Relaxed point defects in Mo3OS5 (Cm)

Each is one defect in a periodic cell, named by the atoms that it adds and removes. Nearby atoms may have rearranged, and its site needn't be the most stable one. Unless it was free, the lattice is the bulk crystal's, which may come from another functional.

One S vacancy (Mo24O8S39, charge -2), relaxed in r2SCAN+rVV10:
71
Lattice="-9.0086 0 -6.2473 1.7496 -9.309 -6.1752 -1.7496 -9.309 6.1752" pbc="T T T"
O -7.253 -9.307 -11.329
S -6.294 -13.938 -7.884
S -6.283 -4.688 -7.905
S -6.263 -10.811 -7.753
S -6.231 -7.85 -7.762
Mo -7.158 -6.184 -6.253
Mo -7.18 -3.167 -6.259
Mo -7.181 -15.46 -6.249
Mo -4.585 -13.934 -6.21
Mo -7.191 -12.452 -6.228
Mo -7.273 -9.333 -6.2
Mo -4.428 -7.937 -6.199
Mo -4.574 -4.696 -6.23
Mo -4.57 -10.733 -6.093
Mo -1.916 -9.215 -6.071
O -6.331 -13.966 -5.126
O -9.042 -9.308 -5.129
O -6.319 -4.67 -5.146
O -3.621 -9.326 -4.959
S -6.316 -17.074 -4.666
S -9 -15.519 -4.668
S -9.029 -12.406 -4.659
S -9 -6.215 -4.679
S -9.01 -3.098 -4.681
S -6.319 -1.557 -4.669
S -3.641 -15.515 -4.649
S -3.627 -12.413 -4.596
S -6.378 -10.882 -4.582
S -0.938 -10.877 -4.58
S -6.307 -7.761 -4.633
S -0.902 -7.718 -4.553
S -3.638 -6.234 -4.618
S -3.651 -3.116 -4.648
S -2.668 -13.982 -1.663
S -5.356 -9.31 -1.717
S -2.676 -4.621 -1.677
S -5.336 -15.633 -1.566
S 0.005 -15.506 -1.553
S -5.36 -12.451 -1.596
S -8.063 -10.868 -1.619
S -2.679 -10.861 -1.57
S 0.036 -9.317 -1.643
S -8.063 -7.754 -1.62
S -2.676 -7.755 -1.575
S -5.37 -6.164 -1.597
S 0.028 -6.216 -1.552
S -0.004 -3.101 -1.557
S -2.742 -17.093 -1.548
S 0.015 -12.409 -1.543
S -5.401 -2.972 -1.515
S -2.773 -1.456 -1.507
Mo -6.244 -10.822 -0.075
Mo -9.021 -9.311 -0.079
Mo -6.244 -7.8 -0.075
Mo -0.867 -17.109 -0.011
Mo -3.536 -15.48 -0.001
Mo -0.948 -13.96 0
Mo -3.553 -12.468 -0.032
Mo -0.876 -10.81 -0.007
Mo -3.647 -9.307 -0.038
Mo -0.867 -7.813 -0.016
Mo -3.554 -6.142 -0.044
Mo -0.949 -4.658 -0.015
Mo -3.563 -3.128 -0.011
Mo -0.879 -1.489 -0.012
O -5.395 -9.311 1.04
O -2.688 -13.947 1.098
O -2.69 -4.655 1.076
S -2.719 -10.859 1.561
S -2.707 -7.746 1.55
S -1.747 -9.306 4.509

One interstitial S atom (Mo24O8S41, charge -2), loosely relaxed in r2SCAN+rVV10:
73
Lattice="-9.0086 0 -6.2473 1.7496 -9.309 -6.1752 -1.7496 -9.309 6.1752" pbc="T T T"
O -7.231 -9.314 -11.223
S -6.289 -13.976 -7.884
S -6.289 -4.65 -7.883
S -6.258 -10.868 -7.768
S -6.259 -7.758 -7.768
S -3.569 -9.313 -7.746
Mo -7.187 -12.468 -6.253
Mo -7.266 -9.313 -6.27
Mo -7.187 -6.158 -6.253
Mo -7.187 -15.473 -6.236
Mo -4.587 -13.978 -6.201
Mo -4.588 -4.648 -6.2
Mo -7.187 -3.154 -6.236
Mo -4.505 -10.819 -6.144
Mo -4.506 -7.808 -6.144
Mo -1.814 -12.503 -6.045
Mo -1.91 -9.313 -6.014
Mo -1.815 -6.122 -6.042
O -9.039 -9.313 -5.256
O -6.337 -13.974 -5.119
O -6.338 -4.653 -5.119
O -3.697 -9.313 -4.988
S -6.273 -17.063 -4.665
S -3.618 -15.594 -4.672
S -9.037 -12.364 -4.698
S -9.038 -6.262 -4.7
S -3.618 -3.032 -4.67
S -6.272 -1.563 -4.665
S -8.985 -15.481 -4.623
S -6.382 -10.868 -4.642
S -6.383 -7.758 -4.642
S -8.985 -3.144 -4.623
S -3.691 -12.459 -4.549
S -0.931 -10.903 -4.464
S -0.932 -7.723 -4.464
S -3.691 -6.167 -4.548
S -5.391 -9.314 -1.845
S 0.074 -9.314 -1.761
S -2.656 -10.91 -1.704
S -2.657 -7.718 -1.705
S -2.679 -14.034 -1.638
S -5.373 -12.459 -1.625
S 0.037 -12.474 -1.594
S -8.114 -10.857 -1.626
S -8.114 -7.77 -1.626
S -5.374 -6.169 -1.625
S 0.036 -6.153 -1.595
S -2.679 -4.592 -1.639
S -0.018 -15.552 -1.505
S -5.329 -15.534 -1.495
S -5.33 -3.092 -1.496
S -0.019 -3.075 -1.505
S -2.709 -17.098 -1.405
S -2.71 -1.529 -1.405
Mo -3.605 -9.313 -0.226
Mo -3.541 -12.439 -0.078
Mo -6.248 -10.815 -0.15
Mo -0.856 -10.835 -0.139
Mo -6.249 -7.813 -0.15
Mo -0.856 -7.792 -0.14
Mo -3.541 -6.187 -0.08
Mo -0.946 -13.956 0.007
Mo -9.016 -9.313 -0.027
Mo -0.947 -4.669 0.007
Mo -0.872 -17.123 0.099
Mo -0.872 -1.503 0.098
O -5.363 -9.313 0.855
O -2.67 -13.874 1.127
O -2.671 -4.752 1.125
S -2.686 -10.809 1.443
S -2.686 -7.816 1.441
S -4.16 -9.306 3.017
S -1.785 -9.313 4.609

One interstitial Mo atom (Mo25O8S40, charge +4, atomic moments summing to 1.8 μB), loosely relaxed in r2SCAN+rVV10:
73
Lattice="-9.0086 0 -6.2473 1.7496 -9.309 -6.1752 -1.7496 -9.309 6.1752" pbc="T T T"
O -7.276 -9.315 -11.325
S -6.303 -13.972 -7.878
S -3.609 -9.308 -7.888
S -6.282 -4.674 -7.899
S -6.297 -10.868 -7.772
S -6.292 -7.765 -7.777
Mo -7.16 -3.16 -6.253
Mo -7.19 -15.464 -6.217
Mo -4.582 -13.972 -6.203
Mo -7.171 -12.467 -6.222
Mo -4.48 -10.812 -6.223
Mo -7.252 -9.309 -6.237
Mo -1.886 -9.312 -6.228
Mo -4.482 -7.815 -6.219
Mo -7.181 -6.165 -6.238
Mo -4.587 -4.679 -6.21
O -8.989 -9.309 -5.167
O -6.319 -13.966 -5.124
O -3.609 -9.313 -5.132
O -6.324 -4.664 -5.148
S -6.319 -7.76 -4.65
S -9 -3.112 -4.669
S -6.349 -1.552 -4.654
S -6.337 -17.068 -4.636
S -9.018 -15.526 -4.639
S -3.647 -15.531 -4.616
S -8.982 -12.39 -4.641
S -3.636 -12.412 -4.622
S -6.302 -10.858 -4.648
S -0.951 -10.872 -4.627
S -0.968 -7.785 -4.606
S -9.007 -6.232 -4.649
S -3.656 -6.23 -4.61
S -3.727 -3.104 -4.603
Mo -1.68 -3.309 -3.384
S -5.368 -9.303 -1.701
S 0.039 -9.308 -1.668
S -2.683 -4.709 -1.653
S -5.349 -15.511 -1.572
S -2.667 -13.947 -1.601
S -5.377 -12.409 -1.57
S -8.052 -10.843 -1.603
S -2.665 -10.841 -1.557
S -8.074 -7.755 -1.59
S -2.684 -7.776 -1.561
S -5.391 -6.218 -1.574
S -5.373 -3.119 -1.575
S -2.647 -1.617 -1.588
S -2.676 -17.036 -1.55
S -0.003 -15.496 -1.509
S 0.02 -12.429 -1.53
S 0.015 -6.223 -1.534
S 0.011 -3.133 -1.522
Mo -9.034 -9.309 -0.053
Mo -0.878 -17.115 0.01
Mo -3.572 -15.464 0.017
Mo -3.569 -12.419 -0.034
Mo -6.25 -10.782 -0.043
Mo -0.825 -10.806 -0.011
Mo -3.664 -9.293 -0.023
Mo -6.262 -7.809 -0.035
Mo -0.867 -7.816 -0.005
Mo -3.579 -6.19 -0.014
Mo -0.948 -4.688 0.029
Mo -3.566 -3.174 -0.011
Mo -0.859 -1.505 0.001
Mo -0.938 -13.945 0.051
O -5.394 -9.302 1.059
O -2.709 -4.683 1.072
O -2.736 -13.882 1.226
S -2.623 -10.758 1.569
S -2.708 -7.737 1.57
S -1.738 -9.295 4.521

One interstitial Mo atom (Mo25O8S40, charge +2, atomic moments summing to 1.8 μB), loosely relaxed in r2SCAN+rVV10:
73
Lattice="-9.0086 0 -6.2473 1.7496 -9.309 -6.1752 -1.7496 -9.309 6.1752" pbc="T T T"
O -7.271 -9.305 -11.327
S -6.305 -13.965 -7.893
S -3.607 -9.309 -7.897
S -6.3 -4.667 -7.919
S -6.299 -10.863 -7.792
S -6.297 -7.759 -7.798
Mo -7.257 -9.305 -6.257
Mo -7.184 -6.163 -6.254
Mo -7.172 -3.155 -6.272
Mo -7.197 -15.461 -6.24
Mo -4.589 -13.967 -6.219
Mo -7.181 -12.46 -6.246
Mo -4.485 -10.81 -6.236
Mo -1.889 -9.309 -6.235
Mo -4.486 -7.809 -6.238
Mo -4.595 -4.671 -6.242
O -8.997 -9.307 -5.178
O -6.329 -4.656 -5.158
O -6.331 -13.962 -5.135
O -3.618 -9.307 -5.136
S -6.335 -17.064 -4.66
S -9.026 -15.517 -4.659
S -9.002 -12.38 -4.665
S -6.314 -10.856 -4.664
S -6.318 -7.759 -4.666
S -8.99 -3.104 -4.661
S -6.335 -1.548 -4.682
S -3.65 -15.533 -4.638
S -3.652 -12.41 -4.625
S -0.956 -10.862 -4.621
S -0.971 -7.768 -4.621
S -8.999 -6.251 -4.647
S -3.66 -6.211 -4.633
S -3.718 -3.088 -4.648
Mo -1.729 -3.248 -3.397
S -5.374 -9.29 -1.741
S 0.039 -9.294 -1.69
S -2.681 -17.041 -1.568
S -5.357 -15.511 -1.6
S -2.669 -13.95 -1.64
S -5.384 -12.412 -1.617
S 0.015 -12.427 -1.56
S -8.073 -10.845 -1.636
S -2.667 -10.839 -1.604
S -2.679 -7.759 -1.594
S -8.081 -7.75 -1.616
S -5.39 -6.201 -1.601
S -2.643 -4.682 -1.646
S -5.364 -3.118 -1.583
S -2.646 -1.624 -1.573
S -0.009 -15.495 -1.534
S 0.005 -6.201 -1.543
S -0.025 -3.153 -1.524
Mo -3.575 -12.418 -0.079
Mo -6.25 -10.778 -0.096
Mo -9.035 -9.305 -0.077
Mo -3.67 -9.291 -0.074
Mo -6.262 -7.803 -0.069
Mo -0.88 -17.113 -0.007
Mo -3.577 -15.456 -0.011
Mo -0.949 -13.939 0.022
Mo -0.833 -10.8 -0.045
Mo -0.867 -7.811 -0.026
Mo -3.579 -6.18 -0.042
Mo -3.568 -3.175 -0.001
Mo -0.862 -1.505 0.007
Mo -0.947 -4.695 0.057
O -5.396 -9.302 1.034
O -2.717 -4.688 1.089
O -2.748 -13.873 1.175
S -2.649 -10.769 1.524
S -2.717 -7.75 1.54
S -1.748 -9.306 4.513

One interstitial Mo atom (Mo25O8S40, charge +3, atomic moments summing to 2.7 μB), loosely relaxed in r2SCAN+rVV10:
73
Lattice="-9.0086 0 -6.2473 1.7496 -9.309 -6.1752 -1.7496 -9.309 6.1752" pbc="T T T"
O -7.273 -9.315 -11.316
S -6.302 -13.971 -7.876
S -3.606 -9.309 -7.883
S -6.278 -4.675 -7.9
S -6.297 -10.866 -7.776
S -6.293 -7.766 -7.781
Mo -7.156 -3.161 -6.255
Mo -7.192 -15.464 -6.219
Mo -4.584 -13.971 -6.201
Mo -7.173 -12.464 -6.226
Mo -4.481 -10.812 -6.221
Mo -7.254 -9.31 -6.238
Mo -1.885 -9.312 -6.222
Mo -4.484 -7.815 -6.22
Mo -7.18 -6.166 -6.241
Mo -4.583 -4.68 -6.215
O -8.994 -9.31 -5.161
O -6.322 -13.965 -5.117
O -3.61 -9.312 -5.122
O -6.322 -4.664 -5.141
S -8.994 -3.114 -4.665
S -6.342 -1.553 -4.655
S -6.337 -17.067 -4.635
S -9.019 -15.523 -4.638
S -3.647 -15.532 -4.614
S -8.984 -12.386 -4.641
S -3.638 -12.411 -4.615
S -6.304 -10.858 -4.646
S -0.95 -10.873 -4.619
S -6.321 -7.761 -4.649
S -0.967 -7.78 -4.601
S -9.007 -6.236 -4.649
S -3.657 -6.229 -4.609
S -3.728 -3.1 -4.601
Mo -1.672 -3.315 -3.365
S -5.368 -9.299 -1.705
S 0.04 -9.31 -1.669
S -5.348 -15.514 -1.577
S -2.666 -13.948 -1.606
S -5.375 -12.411 -1.579
S -8.051 -10.842 -1.61
S -2.667 -10.842 -1.567
S -8.076 -7.754 -1.594
S -2.685 -7.777 -1.57
S -5.393 -6.214 -1.578
S -2.685 -4.709 -1.645
S -5.373 -3.12 -1.573
S -2.647 -1.615 -1.581
S -2.676 -17.038 -1.549
S -0.004 -15.496 -1.513
S 0.02 -12.431 -1.539
S 0.015 -6.221 -1.539
S 0.011 -3.133 -1.518
Mo -6.248 -10.782 -0.052
Mo -9.031 -9.309 -0.054
Mo -0.877 -17.115 0.011
Mo -3.573 -15.464 0.015
Mo -0.938 -13.942 0.047
Mo -3.569 -12.419 -0.043
Mo -0.827 -10.809 -0.019
Mo -3.665 -9.292 -0.031
Mo -6.263 -7.807 -0.04
Mo -0.867 -7.818 -0.011
Mo -3.58 -6.192 -0.017
Mo -0.948 -4.689 0.03
Mo -3.566 -3.175 -0.007
Mo -0.858 -1.506 0.005
O -5.394 -9.301 1.062
O -2.709 -4.686 1.083
O -2.74 -13.875 1.219
S -2.624 -10.755 1.57
S -2.708 -7.742 1.569
S -1.738 -9.296 4.526

One interstitial Mo atom (Mo25O8S40, charge +1, atomic moments summing to 0.9 μB), loosely relaxed in r2SCAN+rVV10:
73
Lattice="-9.0086 0 -6.2473 1.7496 -9.309 -6.1752 -1.7496 -9.309 6.1752" pbc="T T T"
O -7.262 -9.294 -11.312
S -6.301 -13.966 -7.89
S -3.601 -9.318 -7.897
S -6.308 -4.66 -7.923
S -6.298 -10.864 -7.792
S -6.297 -7.759 -7.802
Mo -7.259 -9.304 -6.262
Mo -7.185 -6.16 -6.262
Mo -7.173 -3.156 -6.264
Mo -7.196 -15.461 -6.24
Mo -4.588 -13.965 -6.213
Mo -7.186 -12.46 -6.248
Mo -4.488 -10.812 -6.233
Mo -1.884 -9.315 -6.237
Mo -4.484 -7.812 -6.245
Mo -4.594 -4.676 -6.25
O -9.001 -9.307 -5.185
O -6.326 -4.661 -5.155
O -6.335 -13.96 -5.132
O -3.618 -9.308 -5.136
S -6.332 -17.063 -4.658
S -9.027 -15.512 -4.661
S -9.013 -12.38 -4.671
S -6.324 -10.853 -4.666
S -6.317 -7.756 -4.673
S -8.996 -6.25 -4.653
S -8.987 -3.111 -4.65
S -3.702 -3.098 -4.655
S -6.328 -1.553 -4.673
S -3.65 -15.535 -4.635
S -3.673 -12.407 -4.608
S -0.958 -10.855 -4.602
S -0.969 -7.765 -4.626
S -3.653 -6.21 -4.641
Mo -1.779 -3.192 -3.376
S -2.667 -13.954 -1.659
S -5.372 -9.292 -1.742
S 0.037 -9.29 -1.695
S -2.674 -17.054 -1.574
S -5.356 -15.516 -1.609
S -5.385 -12.417 -1.624
S 0.016 -12.428 -1.567
S -8.077 -10.848 -1.632
S -2.665 -10.834 -1.617
S -8.077 -7.753 -1.612
S -2.677 -7.747 -1.599
S -5.385 -6.201 -1.596
S 0.001 -6.191 -1.551
S -2.659 -4.651 -1.638
S -5.351 -3.118 -1.57
S -2.635 -1.657 -1.56
S -0.005 -15.501 -1.537
S -0.032 -3.129 -1.519
Mo -3.568 -12.415 -0.096
Mo -6.254 -10.79 -0.095
Mo -0.84 -10.803 -0.054
Mo -9.031 -9.305 -0.071
Mo -3.658 -9.289 -0.077
Mo -6.258 -7.806 -0.067
Mo -0.876 -17.114 -0.007
Mo -3.574 -15.461 -0.024
Mo -0.952 -13.941 0.012
Mo -0.867 -7.806 -0.033
Mo -3.574 -6.179 -0.038
Mo -3.577 -3.178 0.038
Mo -0.855 -1.503 0.034
Mo -0.948 -4.69 0.054
O -5.389 -9.309 1.029
O -2.753 -13.879 1.146
O -2.709 -4.696 1.103
S -2.664 -10.782 1.513
S -2.709 -7.754 1.54
S -1.75 -9.318 4.525

O in place of one Mo atom (Mo23O9S40, charge -2), loosely relaxed in r2SCAN+rVV10:
72
Lattice="-9.0086 0 -6.2473 1.7496 -9.309 -6.1752 -1.7496 -9.309 6.1752" pbc="T T T"
O -7.349 -9.296 -11.27
S -6.273 -13.996 -7.854
S -3.618 -9.283 -7.869
S -6.322 -4.632 -7.877
S -6.302 -10.833 -7.774
S -6.334 -7.73 -7.745
Mo -4.573 -13.942 -6.191
Mo -7.166 -12.454 -6.244
Mo -4.495 -10.778 -6.217
Mo -7.273 -9.287 -6.221
Mo -1.9 -9.281 -6.199
Mo -4.507 -7.783 -6.219
Mo -7.199 -6.132 -6.212
Mo -4.584 -4.651 -6.233
Mo -7.174 -3.12 -6.219
Mo -7.191 -15.431 -6.133
O -6.313 -13.913 -5.083
O -9.018 -9.299 -5.143
O -3.64 -9.276 -5.106
O -6.318 -4.627 -5.121
S -3.646 -15.507 -4.681
S -8.993 -12.418 -4.674
S -3.617 -3.09 -4.693
S -9.079 -15.471 -4.649
S -3.635 -12.36 -4.619
S -6.332 -10.847 -4.647
S -0.953 -10.826 -4.601
S -6.333 -7.734 -4.625
S -0.985 -7.724 -4.604
S -9.036 -6.209 -4.636
S -3.641 -6.185 -4.638
S -8.998 -3.061 -4.643
S -6.249 -1.522 -4.633
S -6.659 -17.01 -4.384
S -5.093 -9.527 -1.897
S -2.658 -13.992 -1.723
S 0.027 -9.276 -1.655
S -2.654 -4.606 -1.652
S -2.684 -17.061 -1.578
S -5.384 -15.507 -1.602
S -5.371 -12.435 -1.63
S 0.05 -12.428 -1.563
S -2.572 -10.917 -1.605
S -8.101 -10.811 -1.584
S -5.327 -6.161 -1.574
S -5.37 -3.084 -1.568
S -2.677 -1.517 -1.566
S 0.055 -15.522 -1.507
S -2.712 -7.719 -1.54
S -0.006 -6.177 -1.517
S 0.02 -3.08 -1.52
S -7.836 -7.762 -1.317
O -7.029 -8.675 -0.207
Mo -3.567 -15.46 -0.051
Mo -3.533 -12.489 -0.089
Mo -6.151 -10.766 -0.127
Mo -3.601 -9.412 -0.087
Mo -0.903 -17.096 0.01
Mo -0.96 -13.957 -0.025
Mo -0.81 -10.825 -0.022
Mo -0.884 -7.792 0.001
Mo -3.608 -6.075 -0.001
Mo -0.944 -4.622 0.027
Mo -3.55 -3.105 -0.02
Mo -0.877 -1.474 0.005
Mo -9.081 -9.219 0.071
O -5.151 -9.536 1.019
O -2.702 -13.964 1.059
O -2.688 -4.598 1.099
S -2.637 -10.925 1.522
S -2.765 -7.776 1.53
S -1.707 -9.267 4.561

O in place of one Mo atom (Mo23O9S40, charge -4), loosely relaxed in r2SCAN+rVV10:
72
Lattice="-9.0086 0 -6.2473 1.7496 -9.309 -6.1752 -1.7496 -9.309 6.1752" pbc="T T T"
O -7.325 -9.269 -11.306
S -6.253 -13.938 -7.95
S -3.616 -9.285 -7.894
S -6.301 -4.608 -7.863
S -6.31 -10.82 -7.81
S -6.324 -7.728 -7.783
Mo -7.282 -15.386 -6.353
Mo -4.574 -13.965 -6.257
Mo -7.16 -12.447 -6.295
Mo -4.498 -10.79 -6.255
Mo -7.271 -9.288 -6.248
Mo -1.905 -9.292 -6.213
Mo -4.51 -7.795 -6.232
Mo -7.196 -6.134 -6.235
Mo -4.589 -4.666 -6.183
Mo -7.171 -3.117 -6.203
O -6.326 -13.938 -5.194
O -8.998 -9.313 -5.153
O -3.649 -9.297 -5.127
O -6.34 -4.645 -5.104
S -6.348 -16.911 -4.753
S -9.035 -15.525 -4.682
S -8.966 -12.435 -4.689
S -3.659 -12.396 -4.661
S -6.32 -10.855 -4.676
S -9.024 -6.175 -4.661
S -3.634 -15.472 -4.615
S -0.965 -10.836 -4.612
S -6.337 -7.744 -4.648
S -0.977 -7.748 -4.611
S -3.651 -6.236 -4.621
S -3.588 -3.193 -4.556
S -9.013 -3.059 -4.647
S -6.339 -1.536 -4.592
S -8.32 -7.698 -1.784
S -2.695 -13.957 -1.671
S 0.004 -9.288 -1.654
S -2.717 -17.062 -1.594
S -5.389 -15.489 -1.583
S -0.082 -15.487 -1.613
S 0.007 -12.423 -1.57
S -2.682 -4.666 -1.645
S -5.352 -3.099 -1.595
S -2.677 -1.535 -1.574
S -5.371 -12.395 -1.517
S -2.652 -10.881 -1.54
S -7.961 -10.757 -1.485
S -5.308 -9.324 -1.534
S -2.715 -7.767 -1.496
S -5.384 -6.247 -1.53
S -0.007 -6.179 -1.532
S 0.041 -3.07 -1.528
Mo -0.917 -17.101 -0.04
Mo -3.574 -15.472 -0.033
Mo -0.973 -13.979 -0.013
Mo -3.537 -12.495 0.004
Mo -0.834 -10.839 -0.006
Mo -9.088 -9.191 -0.036
Mo -0.871 -7.787 0.012
Mo -3.574 -6.153 0.026
Mo -0.951 -4.612 0.005
Mo -3.553 -3.126 -0.028
Mo -0.88 -1.475 -0.004
Mo -6.089 -10.802 0.094
Mo -3.541 -9.385 0.067
O -7.147 -8.511 0.482
O -2.696 -14.004 1.108
O -2.687 -4.604 1.096
O -5.107 -9.613 1.239
S -2.585 -10.96 1.618
S -2.689 -7.734 1.605
S -1.735 -9.291 4.523

O in place of one Mo atom (Mo23O9S40, charge -6), loosely relaxed in r2SCAN+rVV10:
72
Lattice="-9.0086 0 -6.2473 1.7496 -9.309 -6.1752 -1.7496 -9.309 6.1752" pbc="T T T"
O -7.347 -9.3 -11.333
S -6.267 -13.994 -7.895
S -3.647 -9.31 -7.864
S -6.307 -4.651 -7.894
S -6.314 -10.844 -7.782
S -6.35 -7.753 -7.747
Mo -7.167 -12.474 -6.267
Mo -7.167 -3.116 -6.259
Mo -7.245 -15.437 -6.225
Mo -4.542 -13.912 -6.234
Mo -4.502 -10.788 -6.221
Mo -7.29 -9.307 -6.228
Mo -1.908 -9.29 -6.229
Mo -4.519 -7.804 -6.224
Mo -7.207 -6.147 -6.235
Mo -4.571 -4.681 -6.229
O -9.042 -9.329 -5.167
O -6.3 -13.951 -5.143
O -3.64 -9.293 -5.106
O -6.324 -4.646 -5.148
S -9.081 -15.515 -4.672
S -3.555 -15.388 -4.688
S -9.006 -12.444 -4.7
S -6.343 -10.869 -4.655
S -9.052 -6.193 -4.677
S -3.608 -3.149 -4.653
S -9.004 -3.039 -4.697
S -6.28 -1.507 -4.693
S -3.62 -12.362 -4.645
S -0.947 -10.825 -4.64
S -6.357 -7.743 -4.634
S -0.968 -7.745 -4.643
S -3.64 -6.223 -4.641
S -6.68 -17.099 -4.454
O -5.216 -17.266 -4.06
S -5.293 -9.398 -1.773
S -2.667 -13.994 -1.719
S 0.009 -9.306 -1.667
S -2.651 -4.609 -1.696
S -2.706 -17.069 -1.613
S -5.395 -15.526 -1.607
S 0.025 -15.529 -1.587
S -5.365 -12.463 -1.622
S 0.027 -12.442 -1.576
S -2.644 -10.899 -1.608
S -8.021 -10.812 -1.606
S -2.728 -7.764 -1.561
S -5.333 -6.153 -1.58
S -5.37 -3.063 -1.601
S 0.034 -3.079 -1.572
S -2.696 -1.514 -1.617
S -0.008 -6.191 -1.542
S -7.887 -7.756 -1.339
Mo -0.897 -17.11 -0.053
Mo -3.574 -15.482 -0.069
Mo -3.541 -12.503 -0.073
Mo -6.179 -10.859 -0.089
Mo -3.616 -9.399 -0.063
Mo -9.092 -9.318 -0.075
Mo -3.54 -6.091 -0.051
Mo -3.547 -3.095 -0.056
Mo -0.892 -1.469 -0.065
Mo -0.964 -13.998 -0.045
Mo -0.858 -10.856 -0.036
Mo -0.899 -7.804 -0.026
Mo -0.94 -4.598 -0.024
O -5.249 -9.516 0.969
O -2.701 -14.005 1.061
O -2.661 -4.569 1.067
S -2.663 -10.937 1.541
S -2.758 -7.76 1.513
S -1.738 -9.281 4.462

O in place of one Mo atom (Mo23O9S40, charge -1, atomic moments summing to 0.7 μB), loosely relaxed in r2SCAN+rVV10:
72
Lattice="-9.0086 0 -6.2473 1.7496 -9.309 -6.1752 -1.7496 -9.309 6.1752" pbc="T T T"
O -7.334 -9.297 -11.27
S -6.263 -13.989 -7.854
S -3.611 -9.287 -7.874
S -6.318 -4.631 -7.886
S -6.299 -10.839 -7.781
S -6.323 -7.735 -7.766
Mo -4.558 -13.943 -6.192
Mo -7.163 -12.455 -6.246
Mo -4.494 -10.779 -6.22
Mo -7.27 -9.291 -6.236
Mo -1.898 -9.285 -6.2
Mo -4.502 -7.785 -6.228
Mo -7.195 -6.135 -6.23
Mo -4.583 -4.649 -6.236
Mo -7.177 -3.127 -6.225
Mo -7.199 -15.43 -6.137
O -9.012 -9.302 -5.151
O -6.309 -13.92 -5.093
O -3.64 -9.278 -5.112
O -6.321 -4.632 -5.132
S -8.993 -12.415 -4.678
S -6.333 -10.845 -4.652
S -3.62 -3.095 -4.685
S -9.095 -15.481 -4.642
S -3.617 -15.485 -4.637
S -3.633 -12.359 -4.619
S -0.951 -10.829 -4.599
S -6.331 -7.734 -4.642
S -0.985 -7.727 -4.606
S -9.025 -6.211 -4.645
S -3.643 -6.187 -4.642
S -9 -3.071 -4.647
S -6.265 -1.528 -4.637
S -6.582 -16.954 -4.433
S -5.13 -9.485 -1.859
S -2.656 -13.985 -1.718
S 0.024 -9.279 -1.661
S -2.683 -17.062 -1.578
S -5.378 -15.502 -1.603
S -5.372 -12.426 -1.625
S 0.048 -12.429 -1.564
S -2.59 -10.901 -1.599
S -8.098 -10.817 -1.585
S -2.666 -4.62 -1.648
S -5.363 -3.081 -1.567
S -2.675 -1.523 -1.566
S 0.05 -15.526 -1.516
S -2.717 -7.719 -1.524
S -5.348 -6.175 -1.543
S -0.009 -6.182 -1.526
S 0.016 -3.085 -1.525
S -7.856 -7.771 -1.327
O -7.058 -8.661 -0.17
Mo -3.565 -15.458 -0.051
Mo -3.537 -12.484 -0.083
Mo -6.154 -10.768 -0.109
Mo -3.61 -9.402 -0.062
Mo -0.901 -17.102 0.005
Mo -0.958 -13.959 -0.022
Mo -0.813 -10.824 -0.025
Mo -9.099 -9.241 0.039
Mo -0.88 -7.795 -0.001
Mo -3.602 -6.08 0.031
Mo -0.944 -4.627 0.02
Mo -3.549 -3.107 -0.018
Mo -0.877 -1.479 0.006
O -5.164 -9.528 1.039
O -2.703 -13.961 1.058
O -2.683 -4.599 1.101
S -2.637 -10.924 1.527
S -2.746 -7.777 1.548
S -1.722 -9.278 4.548

O in place of one Mo atom (Mo23O9S40, charge -3, atomic moments summing to 0.8 μB), loosely relaxed in r2SCAN+rVV10:
72
Lattice="-9.0086 0 -6.2473 1.7496 -9.309 -6.1752 -1.7496 -9.309 6.1752" pbc="T T T"
O -7.323 -9.272 -11.314
S -6.259 -13.935 -7.948
S -3.616 -9.282 -7.892
S -6.3 -4.616 -7.86
S -6.312 -10.821 -7.805
S -6.323 -7.731 -7.781
Mo -7.24 -15.408 -6.355
Mo -4.57 -13.953 -6.252
Mo -7.166 -12.447 -6.287
Mo -4.498 -10.785 -6.251
Mo -7.272 -9.289 -6.243
Mo -1.903 -9.289 -6.214
Mo -4.507 -7.794 -6.23
Mo -7.199 -6.138 -6.232
Mo -4.588 -4.666 -6.178
Mo -7.177 -3.125 -6.203
O -6.331 -13.95 -5.193
O -9 -9.304 -5.143
O -3.645 -9.294 -5.125
O -6.343 -4.648 -5.104
S -6.336 -16.954 -4.748
S -9.012 -15.524 -4.696
S -8.965 -12.429 -4.683
S -3.653 -12.38 -4.655
S -6.319 -10.855 -4.671
S -9.028 -6.181 -4.656
S -9.021 -3.062 -4.652
S -3.626 -15.457 -4.621
S -0.963 -10.832 -4.614
S -6.335 -7.745 -4.645
S -0.971 -7.746 -4.612
S -3.646 -6.236 -4.616
S -3.594 -3.185 -4.557
S -6.352 -1.544 -4.594
S -8.31 -7.716 -1.797
S -2.69 -13.955 -1.67
S -2.674 -4.65 -1.651
S -2.714 -17.056 -1.593
S -5.387 -15.487 -1.579
S -0.062 -15.484 -1.598
S 0.01 -12.416 -1.564
S -5.311 -9.361 -1.56
S 0.002 -9.283 -1.65
S -5.356 -3.087 -1.599
S -2.678 -1.528 -1.58
S -5.374 -12.397 -1.51
S -2.653 -10.878 -1.532
S -7.973 -10.778 -1.496
S -2.732 -7.762 -1.486
S -5.377 -6.237 -1.518
S -0.01 -6.186 -1.533
S 0.039 -3.074 -1.53
Mo -0.912 -17.101 -0.041
Mo -3.57 -15.469 -0.031
Mo -0.966 -13.967 -0.009
Mo -3.539 -12.494 0.005
Mo -0.827 -10.827 -0.002
Mo -9.087 -9.204 -0.049
Mo -0.877 -7.789 0.015
Mo -3.594 -6.113 0.025
Mo -0.948 -4.618 0.002
Mo -3.553 -3.116 -0.035
Mo -0.882 -1.474 -0.01
Mo -6.114 -10.803 0.091
Mo -3.577 -9.394 0.07
O -7.13 -8.537 0.465
O -2.69 -14 1.107
O -2.683 -4.592 1.093
O -5.11 -9.613 1.249
S -2.59 -10.954 1.613
S -2.709 -7.733 1.6
S -1.74 -9.291 4.515
